Computed properties of MgSc3C (Pm-3m)

MgSc3C was built from MgY3C (Pm-3m; itself a constructed crystal) by replacing Y by Sc.

The geometry is from r2SCAN (VASP, 520 eV cutoff) under symmetry constraints. Values from PBEsol (VASP) follow a separate relaxation.

Computing times, on virtual CPUs of a shared AMD EPYC server
Method | k-points | One run
r2SCAN (VASP) | 7×7×7 | 90 s on 1 CPU
PBEsol (VASP) | 7×7×7 | 34 s on 1 CPU
r2SCAN-L (VASP) | 7×7×7 | 2.1 min on 1 CPU
LAK (VASP) | 7×7×7 | 2.6 min on 1 CPU
HSE06 (VASP) | 8×8×8 | 10 min on 12 CPUs
One run is the wall time to compute the 5-atom cell from scratch, at fixed geometry with those k-points, plus any analysis of its bands, orbitals and charges, which differs between methods. HSE06 (VASP) takes its exact exchange from every second k-point along each axis.

The formation energy's elemental references include diamond-cubic C. The thermal expansion is from quasi-harmonic theory to first order, for the perfect crystal. Against 74 measured crystals, r2SCAN's mean coefficient was typically 10% off, and one time in ten 30% or more. PBEsol's was no worse, at 9% and 21%. The phonons were computed in supercells, with k-meshes of their own and a smearing of 0.3 eV. The learned potential's expansion is only a rough guide: typically 10% off PBEsol's, and at times a third or more. A metal's electrons add a small part, which the learned potential leaves out. The heat capacity is that of harmonic phonons and any free electrons at the static lattice, with the work of expansion. Against 65 measured crystals, the heat capacity in r2SCAN or PBEsol was typically 1.5% off, and one time in ten 5% or more.

{"space_group": "Pm-3m (No. 221)", "abc_angstrom": [4.616, 4.616, 4.616], "angles": [90, 90, 90], "sites": [["C", "1b", 0.5, 0.5, 0.5], ["Mg", "1a", 0, 0, 0], ["Sc", "3c", 0, 0.5, 0.5]]}

Formation energy (eV/atom): r2SCAN gives −0.430, PBEsol gives −0.333
Volume per atom (Å³): r2SCAN gives 19.67, PBEsol gives 19.13
Mean linear thermal expansion coefficient at 300 K (10⁻⁶/K): r2SCAN gives 7.69, PBEsol gives 7.91
Heat capacity at constant pressure at 300 K (J/(K·mol of atoms)): r2SCAN gives 22.8, PBEsol gives 23.0

It has no band gap in r2SCAN, and the states at the Fermi level are mainly Sc d. It has none in HSE06 either.

At 0 K, r2SCAN finds no imaginary vibration at the zone centre.